Relaxed surfaces of TeSe2O6 (Pa-3)

Miller indices refer to the conventional cell with roughly a = 8.4 Å. A slab's termination, or an adsorbate's site, needn't be the most stable one. Unless it was free, the lattice is the bulk crystal's, which may come from another functional.

A (100) slab (48 O, 16 Se and 8 Te atoms), relaxed in r2SCAN+rVV10 with the first 40 atoms held:
72
Lattice="8.4764 0 0 0 8.4764 0 0 0 31.1988" pbc="T T F"
O 3.978 3.954 11.368
O 8.216 3.954 11.354
O 0.26 8.193 11.368
O 4.498 8.193 11.354
Se 2.879 2.879 12.121
Se 1.359 7.117 12.121
O 3.954 2.126 13.22
O 2.126 3.978 13.196
O 0.284 6.364 13.22
O 2.112 8.216 13.196
Te 4.238 0 13.48
Te 0 4.238 13.48
O 8.193 2.112 13.74
O 4.522 6.35 13.74
O 6.364 0.26 13.764
O 6.35 4.498 13.764
Se 7.117 1.359 14.839
Se 5.597 5.597 14.839
O 3.978 0.284 15.606
O 8.216 0.284 15.592
O 0.26 4.522 15.606
O 4.498 4.522 15.592
Se 2.879 1.359 16.36
Se 1.359 5.597 16.36
O 2.126 0.26 17.435
O 2.112 4.498 17.435
O 3.954 2.112 17.458
O 0.284 6.35 17.458
Te 0 0 17.718
Te 4.238 4.238 17.718
O 8.193 2.126 17.979
O 6.364 3.978 18.002
O 4.522 6.364 17.979
O 6.35 8.216 18.002
Se 7.117 2.879 19.077
Se 5.597 7.117 19.077
O 3.978 3.954 19.845
O 8.216 3.954 19.831
O 0.26 8.193 19.845
O 4.498 8.193 19.831
O 3.991 0.124 7.744
O 0.247 4.362 7.744
Se 2.916 1.156 8.333
Se 1.322 5.394 8.333
Te 4.202 4.064 9.38
Te 0.036 8.302 9.38
O 2.037 0.196 9.554
O 3.836 2.085 9.575
O 2.201 4.434 9.554
O 0.402 6.323 9.575
O 8.126 1.867 9.826
O 6.213 3.682 9.759
O 4.588 6.105 9.826
O 6.502 7.921 9.759
Se 7.095 2.724 10.872
Se 5.619 6.962 10.872
Se 2.857 2.724 20.327
Se 1.381 6.962 20.327
O 3.888 1.867 21.373
O 1.975 3.682 21.44
O 0.35 6.105 21.373
O 2.264 7.921 21.44
O 6.275 0.196 21.645
O 8.074 2.085 21.624
O 6.439 4.434 21.645
O 4.641 6.323 21.624
Te 8.44 4.064 21.819
Te 4.274 8.302 21.819
Se 7.155 1.156 22.866
Se 5.56 5.394 22.866
O 8.23 0.124 23.455
O 4.485 4.362 23.455

A (111) slab (72 O, 24 Se and 12 Te atoms), relaxed in r2SCAN+rVV10 with the first 36 atoms held:
108
Lattice="11.9875 0 0 5.9937 10.3815 0 0 0 27.3724" pbc="T T F"
Se 13.063 2.84 12.024
Se 7.916 8.031 12.024
Se 14.984 9.893 12.024
O 4.691 0.772 12.145
O 8.974 3.677 12.145
O 4.316 5.933 12.145
O 7.681 0.53 12.445
O 2.612 3.464 12.445
O 7.688 6.387 12.445
O 10.283 0.54 12.472
O 1.32 1.206 12.472
O 6.378 8.636 12.472
O 10.678 6.184 12.773
O 13.28 6.155 12.773
O 12.004 8.423 12.773
Se 11.987 6.921 13.593
Te 0 0 13.686
Te 5.994 0 13.686
Te 2.997 5.191 13.686
Te 8.991 5.191 13.686
Se 5.994 3.46 13.779
O 5.977 1.958 14.6
O 4.701 4.226 14.6
O 7.303 4.197 14.6
O 11.603 1.746 14.9
O 10.293 3.994 14.928
O 15.369 6.917 14.928
O 16.662 9.175 14.9
O 7.698 9.842 14.9
O 10.3 9.851 14.928
O 13.665 4.448 15.228
O 9.007 6.705 15.228
O 13.29 9.61 15.228
Se 2.997 0.489 15.349
Se 10.066 2.351 15.349
Se 4.919 7.542 15.349
Se 3.919 1.178 6.78
Se 9.008 2.805 6.78
Se 5.055 6.398 6.78
O 5.552 1.937 7.078
O 7.534 3.839 7.078
O 4.895 4.605 7.078
O 8.729 1.411 7.531
O 2.851 2.116 7.531
O 6.401 6.854 7.531
O 10.145 3.775 7.739
O 15.634 6.898 7.739
O 10.184 10.09 7.739
Te 5.994 3.46 8.23
O 11.654 1.436 8.289
O 16.904 9.375 8.289
O 7.404 9.952 8.289
Te 11.853 3.394 8.873
Se 11.987 6.921 8.941
Te 15.11 8.568 8.873
Te 9 8.801 8.873
Se 0 0 9.156
O 11.706 5.428 9.728
O 13.422 7.424 9.728
O 10.835 7.912 9.728
O 4.606 2.058 9.901
O 7.902 2.96 9.901
O 5.473 5.363 9.901
O 13.245 2.727 10.309
O 10.621 3.037 10.299
O 16.034 7.679 10.299
O 7.726 7.929 10.309
O 9.307 10.046 10.299
O 14.991 10.107 10.309
Se 4.934 0.563 10.464
Se 9.033 3.992 10.464
Se 4.014 5.827 10.464
Se 13.967 4.554 16.909
Se 8.948 6.39 16.909
Se 13.047 9.819 16.909
O 2.99 0.274 17.064
O 8.674 0.335 17.074
O 10.255 2.452 17.064
O 1.947 2.702 17.074
O 7.36 7.344 17.074
O 4.736 7.655 17.064
O 12.508 5.018 17.471
O 10.08 7.422 17.471
O 13.375 8.323 17.471
O 7.146 2.47 17.645
O 4.56 2.958 17.645
O 6.275 4.954 17.645
Se 0 0 18.216
Se 5.994 3.46 18.431
Te 8.981 1.58 18.5
Te 2.872 1.814 18.5
Te 6.129 6.988 18.5
O 10.577 0.43 19.083
O 1.077 1.007 19.083
Te 11.987 6.921 19.142
O 6.327 8.945 19.083
O 7.797 0.292 19.634
O 2.348 3.483 19.634
O 7.836 6.607 19.634
O 11.58 3.527 19.841
O 15.13 8.265 19.841
O 9.252 8.971 19.841
O 13.086 5.776 20.294
O 10.447 6.542 20.294
O 12.43 8.445 20.294
Se 12.927 3.983 20.592
Se 8.974 7.576 20.592
Se 14.062 9.203 20.592
